Relaxed structures from a DFT study of the reaction Al-O + HF → Al-F + H-O of one molecule with one Al-O bond in amorphous HfAl2O5

They can include metastable forms, forms that only their symmetry keeps from distorting, and reference structures, such as a clean host or a free molecule. Many lattices were held, and may come from another functional. Learned potentials proposed many of the starting structures, and made any amorphous part.

A cell of the film with the gas or its products, at a minimum along the reaction's path (28 Al, 1 F, 1 H, 14 Hf and 70 O atoms), relaxed in r2SCAN+rVV10:
114
Lattice="10.7325 -0.2375 -0.228 -0.2311 10.6139 0.0199 -0.227 0.023 10.953" pbc="T T T"
O 9.528 0.068 -0.028
Al 8.963 7.185 0.045
Hf 3.719 6.532 0.134
Hf 8.836 2.061 0.353
O 4.516 4.785 0.425
O 10.47 8.419 0.399
O 5.568 9.789 0.443
Al 5.48 3.353 0.483
Hf 0.309 5.269 0.774
O 1.903 6.42 0.849
Al 6.165 8.176 0.775
Al 4.563 0.238 1.053
O 7.16 3.341 1.073
O 0.342 2.661 1.184
O 2.716 10.03 1.182
O 4.74 1.971 1.342
O 7.865 8.187 1.255
O 9.304 5.97 1.386
O 4.89 7.324 1.642
Al 7.92 4.853 1.698
Hf 9.536 9.704 1.712
O 8.667 0.93 2.089
O 0.752 0.224 2.356
F 2.657 4.14 2.377
Al 1.178 1.947 2.575
O 6.916 5.984 2.624
H 4.162 4.213 2.752
O 0.469 5.038 2.827
O 4.741 0.006 2.909
O 8.669 3.655 2.91
Al 4.627 1.964 3.248
Al 7.979 2.03 3.239
O 4.969 3.886 3.222
Hf 2.341 10.076 3.189
O 2.761 1.57 3.262
Al 5.281 6.606 3.324
Al 7.86 7.429 3.252
O 9.163 8.668 3.429
Al 10.233 3.823 3.637
Al 2.071 5.307 3.598
O 6.378 1.729 3.748
O 3.468 6.419 3.728
O 6.241 8.209 3.687
O 1.31 8.477 3.738
O 0.128 2.422 3.89
Al 5.233 9.561 4.171
O 8.713 6.584 4.648
O 3.615 9.057 4.597
O 8.58 1.444 4.811
Al 10.281 1.125 4.93
O 1.906 4.1 4.942
O 1.181 6.437 4.928
Al 5.379 4.086 4.988
O 5.712 5.872 5.029
Al 2.616 7.622 4.958
O 4.532 2.356 5.136
Hf -0.266 8.139 5.102
O 0.286 10.519 5.092
O 9.97 4.165 5.322
O 7.029 3.692 5.637
O 5.882 10.226 5.702
Hf 6.749 1.598 5.865
Al 0.715 5.237 6.144
Hf 8.398 5.214 6.128
Hf 2.869 3.006 6.287
O 1.484 8.602 6.433
O 4.382 4.361 6.539
O 3.438 6.95 6.472
O 9.628 8.812 6.509
Al 5.032 6.208 6.68
O 10.367 6.26 6.688
O -0.078 1.746 6.847
O 2.47 1.204 7.058
Hf 0.603 10.402 7.148
O 6.137 7.601 7.211
Al 5.687 9.262 7.168
O 8.152 1.084 7.408
O 1.49 4.335 7.393
O 5.66 2.114 7.53
Al 9.455 2.265 7.681
O 8.878 3.906 7.841
O 8.153 6.22 7.912
O 4.153 9.148 7.944
Hf 2.591 7.933 8.096
Al 5.07 3.739 8.229
O 5.684 5.408 8.213
Hf 9.779 7.601 8.178
O 3.312 3.084 8.552
O 1.977 10.035 8.63
O 6.237 10.129 8.639
O 10.231 9.77 8.695
Al 2.914 1.139 8.834
Al 2.244 4.504 8.937
Al 6.647 6.83 8.896
Al 5.907 1.375 9.132
O 2.99 6.072 9.089
Hf 8.307 10.415 9.129
O 0.871 7.893 9.185
O 9.887 1.819 9.32
Al 8.623 4.97 9.321
O 8.163 8.294 9.41
O 4.375 0.599 9.727
Al 4.683 9.388 9.682
O 5.589 3.047 9.763
O 9.89 6.165 9.876
O 5.492 7.709 10.032
O 7.36 1.274 10.062
O 1.731 1.174 10.2
O 1.148 4.106 10.217
O 3.088 8.517 10.207
O 7.414 5.945 10.327
Al 0.612 2.452 10.456
Hf 1.176 9.52 10.484
O 9.143 3.917 10.685

A cell of the film after the reaction (28 Al, 1 F, 1 H, 14 Hf and 70 O atoms), relaxed in r2SCAN+rVV10:
114
Lattice="10.7325 -0.2375 -0.228 -0.2311 10.6139 0.0199 -0.227 0.023 10.953" pbc="T T T"
O 9.506 0.049 -0.015
Al 8.981 7.208 0.059
Hf 3.735 6.512 0.166
Hf 8.841 2.047 0.37
O 10.505 8.435 0.414
O 5.582 9.809 0.43
Al 5.465 3.311 0.498
O 4.547 4.776 0.685
Hf 0.287 5.236 0.778
Al 6.18 8.198 0.775
O 1.942 6.32 0.891
Al 4.577 0.216 1.096
O 7.135 3.304 1.085
O 0.298 2.671 1.169
O 2.728 10.026 1.19
O 7.873 8.183 1.267
O 4.704 1.954 1.367
O 9.303 5.985 1.395
Al 7.904 4.858 1.619
O 4.884 7.379 1.646
Hf 9.617 9.754 1.748
O 8.673 0.924 2.107
O 0.81 0.33 2.335
F 2.36 3.731 2.363
H 4.614 4.35 2.459
Al 1.316 2.118 2.582
O 6.89 5.965 2.594
O 0.458 5.076 2.837
O 4.759 -0.01 2.923
O 8.665 3.667 2.865
Al 7.977 2.049 3.227
Al 7.886 7.413 3.192
Hf 2.339 10.079 3.198
Al 4.613 1.958 3.288
O 4.829 3.857 3.287
Al 5.285 6.643 3.318
O 2.792 1.513 3.422
O 9.192 8.652 3.405
Al 10.208 3.842 3.62
Al 2.091 5.216 3.558
O 6.38 1.737 3.738
O 3.455 6.355 3.661
O 6.275 8.209 3.676
O 1.301 8.482 3.737
O 0.155 2.461 3.874
Al 5.251 9.543 4.175
O 8.713 6.572 4.625
O 3.64 8.988 4.566
O 8.594 1.492 4.806
Al 10.302 1.161 4.909
O 1.939 4.088 4.938
O 1.185 6.425 4.919
Al 2.615 7.577 4.925
Al 5.386 4.112 4.99
O 5.689 5.896 5.015
Hf -0.266 8.124 5.098
O 0.262 10.523 5.086
O 4.599 2.359 5.177
O 9.974 4.166 5.312
O 7.04 3.721 5.63
O 5.879 10.232 5.705
Hf 6.756 1.613 5.855
Al 0.723 5.233 6.13
Hf 8.415 5.223 6.128
Hf 2.89 2.987 6.277
O 1.48 8.599 6.437
O 4.388 4.37 6.543
O 3.426 6.932 6.468
O 9.624 8.795 6.509
Al 5.033 6.215 6.683
O 10.369 6.252 6.687
O -0.069 1.756 6.841
O 2.477 1.186 7.043
Hf 0.592 10.398 7.135
O 6.146 7.6 7.21
Al 5.693 9.263 7.169
O 8.16 1.072 7.398
O 1.498 4.333 7.374
O 5.698 2.144 7.542
Al 9.455 2.259 7.676
O 8.886 3.904 7.845
O 8.159 6.219 7.927
O 4.158 9.122 7.946
Hf 2.589 7.921 8.095
Al 5.067 3.749 8.22
O 5.686 5.417 8.223
Hf 9.787 7.601 8.182
O 3.303 3.072 8.534
O 1.976 10.02 8.624
O 6.24 10.126 8.641
O 10.229 9.762 8.692
Al 2.909 1.127 8.821
Al 2.228 4.488 8.922
Al 6.655 6.834 8.906
Al 5.9 1.385 9.134
O 3.019 6.031 9.132
Hf 8.304 10.42 9.132
O 0.879 7.876 9.195
O 9.875 1.806 9.321
Al 8.62 4.971 9.323
O 8.172 8.286 9.425
O 4.375 0.594 9.695
Al 4.681 9.387 9.682
O 5.531 3.062 9.777
O 9.893 6.159 9.893
O 7.36 1.299 10.049
O 5.501 7.711 10.04
O 1.73 1.165 10.193
O 1.131 4.088 10.199
O 3.091 8.495 10.221
O 7.41 5.935 10.352
Al 0.599 2.434 10.456
Hf 1.19 9.524 10.486
O 9.096 3.925 10.703

A cell of the film after the gas was taken out (28 Al, 14 Hf and 70 O atoms), relaxed in r2SCAN+rVV10:
112
Lattice="10.7325 -0.2375 -0.228 -0.2311 10.6139 0.0199 -0.227 0.023 10.953" pbc="T T T"
O 9.544 0.071 -0.024
Hf 3.836 6.557 0.067
Al 8.994 7.206 0.059
O 4.437 4.728 0.334
Hf 8.838 2.056 0.383
Al 5.481 3.365 0.445
O 10.492 8.421 0.383
O 5.522 9.744 0.565
Hf 0.388 5.344 0.717
O 1.984 6.436 0.795
Al 4.545 0.305 1.049
O 7.136 3.339 1.079
O 0.302 2.545 1.162
O 7.929 8.177 1.219
O 2.71 10.061 1.198
O 4.712 2.042 1.331
Al 6.145 8.27 1.303
O 9.452 6.001 1.421
Al 8.006 4.88 1.495
O 4.869 7.116 1.735
Hf 9.496 9.682 1.704
O 8.631 0.908 2.102
O 0.737 0.135 2.41
Al 1.082 1.852 2.567
O 6.994 5.943 2.582
O 0.785 4.787 2.721
O 8.794 3.641 2.756
O 4.71 0.117 2.923
O 2.717 1.678 3.171
Al 7.972 2.091 3.206
Al 4.581 2.166 3.206
Al 5.158 5.962 3.167
O 6.41 8.549 3.237
Hf 2.382 10.116 3.203
O 4.842 4.125 3.3
Al 7.872 7.408 3.261
O 9.229 8.615 3.414
Al 10.316 3.794 3.576
O 6.351 1.891 3.723
Al 2.055 5.363 3.794
O 3.429 6.385 3.769
O 1.382 8.489 3.788
O 0.101 2.365 3.909
Al 5.285 9.606 4.08
O 3.694 9.054 4.553
O 8.66 6.642 4.716
O 8.533 1.458 4.793
Al 10.225 1.094 4.946
O 1.892 4.051 4.957
Al 5.38 4.083 5.02
O 5.761 5.89 5.032
O 1.141 6.429 4.965
Al 2.659 7.665 4.961
O 4.5 2.375 5.119
Hf -0.254 8.177 5.117
O 0.242 10.495 5.122
O 9.941 4.21 5.238
O 7.018 3.69 5.711
O 5.91 10.195 5.675
Hf 6.709 1.595 5.84
Hf 8.362 5.235 6.145
Al 0.645 5.23 6.196
Hf 2.878 3.001 6.323
O 1.5 8.618 6.44
O 3.463 6.982 6.467
O 9.625 8.813 6.531
O 4.384 4.376 6.557
Al 5.057 6.232 6.688
O 10.328 6.246 6.723
O -0.111 1.737 6.851
O 2.466 1.206 7.079
O 6.152 7.608 7.246
Al 5.684 9.265 7.178
Hf 0.593 10.409 7.177
O 8.108 1.091 7.416
O 1.473 4.322 7.408
O 5.598 2.066 7.52
Al 9.422 2.255 7.682
O 8.91 3.913 7.841
O 8.127 6.199 7.971
O 4.172 9.155 8
Hf 2.6 7.95 8.102
Al 5.077 3.739 8.227
O 5.68 5.416 8.245
Hf 9.764 7.604 8.193
O 3.32 3.086 8.569
O 1.983 10.036 8.639
O 10.223 9.779 8.708
O 6.243 10.112 8.671
Al 2.942 1.117 8.856
Al 2.251 4.502 8.952
O 2.976 6.078 9.048
Al 6.631 6.832 8.987
Al 5.919 1.351 9.131
O 0.866 7.905 9.171
Hf 8.298 10.409 9.15
O 9.859 1.832 9.322
Al 8.636 4.956 9.332
O 8.156 8.272 9.428
O 5.642 3.042 9.736
O 4.397 0.587 9.803
Al 4.732 9.326 9.775
O 9.902 6.163 9.862
O 7.351 1.244 10.102
O 5.454 7.655 10.125
O 1.737 1.172 10.194
O 1.138 4.088 10.228
O 3.074 8.528 10.228
Al 0.595 2.426 10.446
O 7.449 5.892 10.434
Hf 1.185 9.518 10.498
O 9.124 3.944 10.751

A cell of the film with the gas or its products, at a minimum along the reaction's path (28 Al, 1 F, 1 H, 14 Hf and 70 O atoms), relaxed in r2SCAN+rVV10:
114
Lattice="10.4811 0.2632 -0.0373 0.2635 10.5905 -0.1359 -0.0382 -0.1349 10.8374" pbc="T T T"
Hf 4.421 10.16 0.021
O 6.538 5.89 0.055
Hf 4.646 6.835 0.063
O 3.785 1.79 0.27
O 8.013 1.832 0.428
O 8.619 7.17 0.403
O 5.812 8.569 0.386
O 5.513 3.454 0.745
O 8.698 10.017 0.715
O 2.483 3.879 0.813
O 3.335 8.427 0.841
Al 9.626 8.503 0.904
Al 1.686 5.485 1.161
O 5.894 0.264 1.272
Hf 1.958 1.981 1.401
O 10.542 5.419 1.357
O 10.229 2.418 1.476
Al 7.565 6.296 1.475
O 7.95 4.563 1.715
Al 9.69 4.079 1.84
Al 6.491 9.223 1.923
O 3.323 0.475 2.038
O 4.434 6.311 2.052
Hf 5.132 1.899 2.157
Hf 8.476 0.922 2.291
O 7.165 7.639 2.549
O 1.986 6.462 2.63
Al 3.242 7.772 2.561
O 9.835 8.442 2.738
O 7.029 2.294 3.002
O 3.986 3.348 3.085
O 4.866 8.898 3.084
O 2.245 9.191 3.143
O 7.611 10.091 3.11
O 10.23 0.459 3.204
Al 4.686 5.03 3.233
O 1.719 2.083 3.463
O 9.386 3.667 3.518
Al 3.691 10.36 3.51
Al 7.626 3.876 3.629
Al 0.568 9.118 3.651
O 6.333 5.099 3.795
Al 8.304 8.247 3.783
H 5.194 8.387 3.861
O 4.971 0.781 3.984
Al 2.599 3.376 4.371
Al 1.937 6.097 4.393
F 3.356 7.413 4.397
O 1.169 4.46 4.453
Al 0.867 0.887 4.572
O 3.557 5.111 4.628
O 8.604 6.698 4.652
O 2.6 0.394 5.092
Al 10.091 3.928 5.125
O 7.802 9.157 5.239
O 0.488 9.81 5.3
Hf 6.415 0.333 5.374
O 8.015 4.165 5.434
O 0.869 7.13 5.369
Al 7.039 5.808 5.554
O 7.953 1.525 5.727
O 0.082 1.993 5.662
O 5.904 7.205 5.802
Al 9.734 6.695 6.075
O 3.043 3.208 6.164
Al 4.097 4.649 6.27
O 5.804 4.575 6.423
O 5.278 9.72 6.363
Al 3.595 10.36 6.401
O 10.242 5.049 6.528
Al 1.089 8.577 6.669
O 2.896 8.786 6.658
O 5.581 1.703 6.761
Hf 9.562 1.044 7.137
Hf 7.076 3.121 7.065
O 8.059 6.492 7.052
O 9.817 8.234 7.066
Hf 7.588 8.528 7.118
O 3.511 5.962 7.222
Hf 4.554 7.708 7.2
O 7.913 10.506 7.522
O 8.986 2.9 7.653
Al 2.498 2.773 7.822
O 0.816 10.055 7.755
O 3.108 0.855 7.886
O 0.895 2.056 8.199
Al 4.961 1.403 8.431
Hf 10.257 4.306 8.442
O 1.443 7.419 8.43
O 6.206 7.656 8.435
O 1.787 4.359 8.534
O 7.315 4.581 8.748
O 3.993 2.854 8.818
Al 2.686 5.894 8.868
Al 10.217 7.926 8.897
Al 1.561 0.453 8.962
O 9.732 6.185 9.038
O 6.609 2.112 9.093
O 8.464 8.575 9.131
O 3.789 7.552 9.216
O 9.249 0.861 9.279
Hf 7.7 6.521 9.304
O 5.608 10.528 9.272
Hf 7.494 0.069 9.807
O 4.148 5.067 9.841
O 2.708 9.811 9.757
Al 2.137 8.124 10.121
O 9.345 3.617 10.216
Al 3.941 3.429 10.528
Hf 7.185 3.542 10.494
O 1.043 1.177 10.551
Al 9.79 1.932 10.576
O 2.192 6.313 10.645
O 0.369 8.288 10.576

A cell of the film after the reaction (28 Al, 1 F, 1 H, 14 Hf and 70 O atoms), relaxed in r2SCAN+rVV10:
114
Lattice="10.4811 0.2632 -0.0373 0.2635 10.5905 -0.1359 -0.0382 -0.1349 10.8374" pbc="T T T"
Hf 4.424 10.147 0.041
O 6.538 5.875 0.058
Hf 4.66 6.848 0.068
O 3.771 1.792 0.273
O 5.852 8.583 0.33
O 8.057 1.786 0.444
O 8.631 7.127 0.386
O 5.518 3.44 0.745
O 2.463 3.877 0.811
O 3.351 8.418 0.84
O 8.506 9.875 0.798
Al 9.627 8.454 0.919
O 5.919 0.318 1.189
Al 1.683 5.488 1.171
Hf 1.958 1.976 1.404
O 10.537 5.443 1.398
O 10.251 2.441 1.47
Al 7.562 6.288 1.475
O 7.956 4.561 1.734
Al 6.832 9.306 1.663
Al 9.701 4.086 1.859
O 3.336 0.468 2.041
O 4.445 6.305 2.047
Hf 5.114 1.883 2.164
Hf 8.479 0.987 2.342
O 7.202 7.692 2.493
O 2.006 6.456 2.637
Al 3.265 7.779 2.589
O 9.83 8.433 2.749
O 7.017 2.314 3.009
O 3.976 3.351 3.067
O 4.778 8.869 3.121
O 2.218 9.187 3.124
O 7.615 10.166 3.127
O 10.233 0.468 3.201
Al 4.677 5.028 3.23
O 1.723 2.075 3.469
O 9.375 3.612 3.523
Al 3.702 10.328 3.509
Al 7.619 3.892 3.63
Al 0.558 9.123 3.646
O 6.327 5.114 3.794
Al 8.294 8.227 3.79
H 5.217 8.391 3.853
O 4.968 0.79 3.981
Al 2.596 3.375 4.368
O 1.156 4.451 4.449
Al 1.925 6.094 4.401
F 3.297 7.392 4.45
Al 0.883 0.875 4.581
O 3.553 5.092 4.63
O 8.588 6.679 4.65
O 2.607 0.375 5.089
Al 10.091 3.906 5.127
O 7.788 9.142 5.229
O 0.483 9.798 5.298
Hf 6.409 0.321 5.355
O 8.003 4.158 5.431
O 0.85 7.104 5.396
Al 7.023 5.801 5.56
O 7.95 1.514 5.721
O 0.086 1.975 5.672
O 5.898 7.199 5.81
Al 9.719 6.684 6.083
O 3.03 3.199 6.167
Al 4.087 4.637 6.275
O 5.795 4.567 6.423
O 5.281 9.713 6.364
Al 3.598 10.352 6.403
O 10.225 5.03 6.528
Al 1.079 8.564 6.677
O 2.887 8.787 6.676
O 5.579 1.698 6.763
Hf 9.553 1.029 7.141
Hf 7.071 3.109 7.056
O 8.046 6.481 7.052
O 9.792 8.235 7.065
Hf 7.559 8.519 7.114
O 3.498 5.948 7.23
Hf 4.535 7.695 7.201
O 7.897 10.499 7.519
O 8.977 2.883 7.659
Al 2.49 2.771 7.828
O 0.81 10.054 7.756
O 3.099 0.858 7.881
O 0.888 2.054 8.219
Al 4.944 1.398 8.427
Hf 10.252 4.299 8.442
O 1.421 7.434 8.434
O 6.188 7.63 8.433
O 1.779 4.359 8.536
O 3.992 2.86 8.82
O 7.297 4.559 8.753
Al 2.676 5.893 8.883
Al 10.194 7.934 8.895
Al 1.564 0.442 8.965
O 9.725 6.183 9.025
O 6.607 2.086 9.114
O 8.437 8.567 9.13
O 3.77 7.534 9.217
O 5.581 10.513 9.247
O 9.235 0.836 9.291
Hf 7.69 6.503 9.296
Hf 7.453 0.068 9.789
O 2.716 9.803 9.759
O 4.129 5.072 9.869
Al 2.126 8.125 10.126
O 9.339 3.611 10.218
Al 3.936 3.427 10.537
Hf 7.187 3.524 10.499
O 1.039 1.149 10.56
Al 9.797 1.924 10.573
O 2.147 6.32 10.644
O 0.342 8.324 10.583

A cell of the film with the gas or its products, at a minimum along the reaction's path (28 Al, 1 F, 1 H, 14 Hf and 70 O atoms), relaxed in r2SCAN+rVV10:
114
Lattice="10.7325 -0.2375 -0.228 -0.2311 10.6139 0.0199 -0.227 0.023 10.953" pbc="T T T"
O 9.337 3.969 -0.162
O 9.592 0.101 0.005
Hf 3.78 6.534 0.141
Al 9.087 7.262 0.084
Hf 8.901 2.081 0.41
Al 5.493 3.337 0.518
O 4.377 4.673 0.502
O 5.637 9.786 0.479
O -0.159 8.721 0.651
Hf 0.378 5.278 0.828
Al 6.249 8.17 0.822
O 2 6.401 0.903
Al 4.643 0.239 1.093
O 7.153 3.344 1.106
O 0.352 2.7 1.188
O 2.801 10.045 1.198
O 7.955 8.226 1.273
O 9.441 6.051 1.408
O 4.756 1.989 1.456
Al 8.033 4.892 1.509
O 4.99 7.232 1.637
H 3.207 3.932 1.655
Hf 9.666 9.785 1.771
O 8.675 0.928 2.114
O 0.864 0.355 2.334
O 2.56 3.766 2.382
Al 1.427 2.16 2.583
O 7.073 5.975 2.574
O 8.781 3.657 2.793
O 4.862 -0.029 2.939
O 0.548 5.11 2.878
Al 8.018 2.093 3.223
Al 7.963 7.43 3.216
Hf 2.366 10.05 3.196
Al 4.652 1.814 3.336
F 5.206 4.373 3.311
Al 5.402 6.433 3.306
O 9.248 8.69 3.434
O 2.846 1.446 3.453
Al 10.283 3.861 3.628
Al 2.205 5.186 3.564
O 6.311 8.144 3.668
O 1.332 8.465 3.727
O 6.417 1.847 3.783
O 3.554 6.347 3.754
O 0.25 2.484 3.876
Al 5.302 9.471 4.185
O 3.665 9.014 4.585
O 8.79 6.613 4.658
O 8.672 1.496 4.784
Al 10.391 1.183 4.9
Al 2.702 7.561 4.944
O 4.53 2.577 5.014
O 1.941 4.12 4.985
O 1.25 6.463 4.984
Al 5.499 4.143 5.066
O 5.902 5.905 5.146
Hf -0.197 8.143 5.121
O 0.347 10.542 5.095
O 9.993 4.195 5.316
O 7.126 3.683 5.7
O 5.938 10.241 5.697
Hf 6.897 1.604 5.901
Al 0.753 5.247 6.149
Hf 8.444 5.274 6.148
Hf 2.928 3.055 6.317
O 3.534 6.981 6.495
O 1.541 8.632 6.464
O 9.694 8.835 6.533
O 4.462 4.402 6.598
Al 5.127 6.25 6.748
O 10.401 6.268 6.716
O 0.004 1.792 6.837
O 2.563 1.233 7.061
Hf 0.668 10.433 7.147
Al 5.756 9.299 7.193
O 6.218 7.644 7.279
O 8.252 1.114 7.406
O 1.536 4.361 7.411
O 5.717 2.13 7.527
Al 9.551 2.312 7.691
O 8.957 3.944 7.878
O 8.212 6.247 7.971
O 4.226 9.182 7.978
Hf 2.656 7.968 8.102
Hf 9.852 7.629 8.197
Al 5.127 3.768 8.259
O 5.76 5.437 8.288
O 3.364 3.112 8.574
O 2.047 10.072 8.644
O 10.303 9.816 8.709
O 6.315 10.172 8.657
Al 2.987 1.166 8.85
Al 2.287 4.527 8.956
Al 6.731 6.865 8.955
Hf 8.619 -0.163 9.146
Al 5.974 1.394 9.145
O 3.055 6.086 9.103
O 0.943 7.927 9.206
O 9.946 1.864 9.339
Al 8.698 5.007 9.354
O 8.248 8.323 9.451
Al 4.752 9.4 9.72
O 4.446 0.621 9.77
O 5.612 3.056 9.794
O 9.969 6.189 9.902
O 7.442 1.332 10.059
O 5.566 7.73 10.066
O 1.808 1.212 10.224
O 1.18 4.129 10.227
O 3.154 8.524 10.231
O 7.486 5.965 10.421
Al 0.665 2.469 10.483
Hf 1.253 9.563 10.5

A cell of the film after the reaction (28 Al, 1 F, 1 H, 14 Hf and 70 O atoms), relaxed in r2SCAN+rVV10:
114
Lattice="10.7325 -0.2375 -0.228 -0.2311 10.6139 0.0199 -0.227 0.023 10.953" pbc="T T T"
O 9.354 3.951 -0.184
O 9.583 0.085 0.013
Hf 3.77 6.547 0.149
Al 9.069 7.245 0.086
Hf 8.899 2.075 0.408
Al 5.504 3.351 0.525
O 4.411 4.707 0.537
O 5.641 9.812 0.467
O -0.157 8.711 0.662
Hf 0.371 5.256 0.83
Al 6.251 8.197 0.79
O 1.982 6.405 0.889
Al 4.649 0.246 1.119
O 7.167 3.343 1.113
O 0.332 2.696 1.183
O 2.805 10.053 1.219
O 7.944 8.206 1.284
O 4.764 1.996 1.436
O 9.396 6.029 1.421
H 3.204 3.937 1.631
Al 8.001 4.88 1.583
O 4.977 7.308 1.628
Hf 9.694 9.787 1.778
O 8.715 0.935 2.13
O 0.884 0.377 2.345
O 2.477 3.819 2.287
Al 1.426 2.187 2.575
O 6.993 5.959 2.603
O 8.758 3.672 2.845
O 0.518 5.131 2.888
O 4.85 0.011 2.954
Al 8.05 2.077 3.249
Al 7.962 7.42 3.202
Hf 2.39 10.105 3.223
Al 4.691 1.917 3.337
F 5.063 3.979 3.326
Al 5.368 6.576 3.308
O 9.259 8.672 3.425
O 2.871 1.53 3.453
Al 2.193 5.203 3.532
Al 10.278 3.871 3.641
O 3.538 6.365 3.687
O 6.326 8.187 3.675
O 1.358 8.503 3.741
O 6.454 1.8 3.779
O 0.255 2.5 3.882
Al 5.318 9.523 4.19
O 3.694 9.013 4.582
O 8.782 6.595 4.652
O 8.683 1.513 4.818
Al 10.399 1.2 4.915
Al 2.698 7.577 4.92
O 2.012 4.129 4.961
O 5.774 5.885 5.045
O 1.253 6.47 4.959
Al 5.485 4.108 5.066
Hf -0.192 8.145 5.117
O 0.35 10.558 5.099
O 4.631 2.431 5.156
O 10.041 4.187 5.335
O 7.131 3.72 5.689
O 5.954 10.246 5.71
Hf 6.863 1.617 5.896
Al 0.796 5.259 6.144
Hf 8.494 5.255 6.16
Hf 2.942 3.028 6.312
O 3.506 6.968 6.478
O 1.541 8.639 6.463
O 9.696 8.824 6.529
O 4.459 4.389 6.587
Al 5.103 6.237 6.708
O 10.432 6.27 6.718
O 0.01 1.794 6.854
O 2.555 1.219 7.068
O 6.215 7.624 7.23
Al 5.762 9.286 7.188
Hf 0.663 10.43 7.154
O 8.243 1.103 7.416
O 1.562 4.355 7.398
O 5.755 2.154 7.556
Al 9.538 2.296 7.697
O 8.967 3.937 7.882
O 8.224 6.246 7.96
O 4.227 9.165 7.965
Hf 2.653 7.964 8.098
Hf 9.857 7.63 8.205
Al 5.134 3.77 8.26
O 5.752 5.441 8.258
O 3.37 3.103 8.572
O 2.044 10.063 8.649
O 10.3 9.802 8.713
O 6.313 10.158 8.656
Al 2.98 1.162 8.851
Al 6.725 6.859 8.93
Al 2.292 4.521 8.952
Hf 8.611 -0.167 9.145
O 3.058 6.082 9.112
Al 5.974 1.405 9.157
O 0.947 7.919 9.214
O 9.937 1.844 9.344
Al 8.694 5.004 9.358
O 8.248 8.317 9.45
O 4.446 0.624 9.742
Al 4.75 9.414 9.706
O 5.614 3.073 9.805
O 9.966 6.185 9.918
O 5.568 7.742 10.045
O 7.432 1.317 10.075
O 1.802 1.204 10.228
O 1.183 4.118 10.221
O 3.157 8.532 10.234
O 7.475 5.966 10.392
Al 0.657 2.462 10.48
Hf 1.259 9.556 10.51

A cell of the film after the gas was taken out (28 Al, 14 Hf and 70 O atoms), relaxed in r2SCAN+rVV10:
112
Lattice="10.7325 -0.2375 -0.228 -0.2311 10.6139 0.0199 -0.227 0.023 10.953" pbc="T T T"
O 9.305 3.976 -0.023
O 9.54 0.065 0.14
Hf 3.799 6.543 0.125
Al 9.243 7.4 0.222
Al 5.547 3.353 0.336
O 4.495 4.722 0.355
O 5.726 9.75 0.371
Hf 8.883 2.05 0.502
Al 6.307 8.127 0.733
O 1.992 6.432 0.828
O -0.072 8.783 0.827
Hf 0.406 5.292 0.884
Al 4.796 0.172 1.151
O 4.769 1.965 1.244
O 0.239 2.563 1.243
O 7.108 3.25 1.195
O 2.888 10.084 1.222
O 7.955 8.168 1.33
Al 8.015 4.877 1.404
O 9.423 6.076 1.478
O 5.023 7.279 1.593
Hf 9.704 9.852 1.922
O 8.532 0.971 2.223
O 2.505 3.373 2.208
O 0.953 0.337 2.468
Al 1.325 2.088 2.641
O 6.995 5.854 2.576
Al 4.018 2.562 2.747
O 8.832 3.709 2.786
O 0.768 5.049 2.855
O 4.796 10.468 2.903
Al 7.831 2.272 3.225
Al 7.956 7.318 3.219
Hf 2.586 10.097 3.245
Al 5.342 6.483 3.261
Al 2.604 4.814 3.387
O 9.216 8.634 3.439
O 4.463 4.071 3.505
Al 10.359 3.938 3.623
O 3.455 6.405 3.576
O 2.933 1.466 3.695
O 6.33 8.046 3.724
O 1.384 8.659 3.847
O 0.276 2.522 3.978
O 6.248 2.331 4.099
Al 5.387 9.44 4.183
O 3.756 8.946 4.617
O 8.624 1.598 4.74
O 8.726 6.62 4.753
Al 2.624 7.518 4.772
Al 5.618 3.964 4.873
Al 10.312 1.281 4.981
O 1.961 4.273 4.996
O 5.715 5.765 5.005
O 1.057 6.664 5.053
Hf -0.266 8.26 5.204
O 0.051 10.551 5.247
O 10.027 4.248 5.321
O 6.068 10.214 5.682
Hf 7.029 1.559 5.997
O 7.145 3.736 5.951
Al 0.751 5.368 6.147
O 4.418 3.636 6.232
Hf 8.496 5.266 6.252
Hf 2.526 3.029 6.433
O 3.401 6.9 6.411
Al 5.063 6.328 6.545
O 1.421 8.719 6.59
O 9.569 8.817 6.692
O 0.131 2.013 6.855
O 10.362 6.229 6.883
O 2.554 1.133 7.059
O 6.191 7.551 7.188
Al 5.819 9.242 7.164
Hf 0.605 10.449 7.248
O 8.42 1.101 7.427
O 5.717 1.888 7.488
O 1.484 4.454 7.472
Al 9.639 2.353 7.802
O 4.261 9.103 7.922
Al 5.069 3.549 8.007
O 9.031 3.957 8.003
O 5.494 5.292 7.975
O 8.118 6.217 8.09
Hf 2.617 7.972 8.09
Hf 9.831 7.607 8.31
O 3.291 3.09 8.54
O 6.397 10.096 8.629
O 2.069 10.041 8.69
Al 3.007 1.111 8.857
Al 6.513 6.543 8.912
Al 2.285 4.543 9.033
O -0.373 10.085 9.05
Al 6.019 1.314 9.134
O 3.022 6.113 9.097
O 0.941 7.917 9.297
Hf 8.436 10.42 9.258
O 9.983 1.828 9.429
Al 8.661 4.98 9.46
O 5.659 3.04 9.62
O 4.491 0.57 9.684
O 8.377 8.361 9.654
Al 4.778 9.362 9.659
O 9.888 6.208 10.02
O 5.571 7.642 9.992
O 7.469 1.323 10.065
O 3.2 8.526 10.226
O 1.848 1.2 10.251
O 1.158 4.106 10.286
O 7.247 5.656 10.404
Al 0.695 2.433 10.586
Hf 1.328 9.558 10.565
